Relaxed structures: Pnma SrCaGe(100) on P2/c ZnWO4(010)

1 cell of SrCaGe(100) on 2 of ZnWO4(010), with [010] along [001]; the film is strained by +2.3% and −0.4% in the plane and −0.5% along its normal. The learned potential PET-MAD placed the film on the substrate, for up to three pairs of terminations. DFT then relaxed up to 6 Å on each side of the interface, with the rest of the substrate held and the rest of the film rigid, and the same atoms of each slab alone.

The strained slab of Pnma SrCaGe(100) alone (12 Ca, 12 Ge and 12 Sr atoms), relaxed in r2SCAN+rVV10:
36
Lattice="0.0412 4.9081 0 -9.322 0 0 0 0 38.4" pbc="T T F"
Sr -1.814 1.263 7.59
Ca -7.333 1.26 8.203
Ge 0.025 3.714 8.853
Ge -4.587 1.277 9.382
Ca -3.038 3.721 9.963
Sr -6.574 3.712 10.917
Sr -0.618 1.262 11.332
Ca -4.271 1.261 12.372
Ge -2.555 3.706 13.048
Ge -7.233 1.253 13.283
Ca -8.893 3.707 13.986
Sr -5.231 3.728 15.004
Sr -1.907 1.246 15.351
Ca -7.567 1.268 16.366
Ge -9.22 3.72 17.066
Ge -4.58 1.267 17.311
Ca -2.884 3.723 18.01
Sr -6.545 3.701 19.025
Sr -0.591 1.272 19.372
Ca -4.251 1.255 20.391
Ge -2.555 3.706 21.095
Ge -7.233 1.253 21.33
Ca -8.893 3.707 22.033
Sr -5.231 3.728 23.051
Sr -1.907 1.246 23.398
Ca -7.567 1.268 24.413
Ge -9.22 3.72 25.113
Ge -4.58 1.267 25.358
Ca -2.875 3.711 25.991
Sr -6.51 3.71 27.058
Sr -0.579 1.26 27.446
Ca -4.091 1.252 28.404
Ge -2.534 3.697 28.988
Ge -7.152 1.259 29.563
Ca -9.099 3.711 30.137
Sr -5.294 3.712 30.792
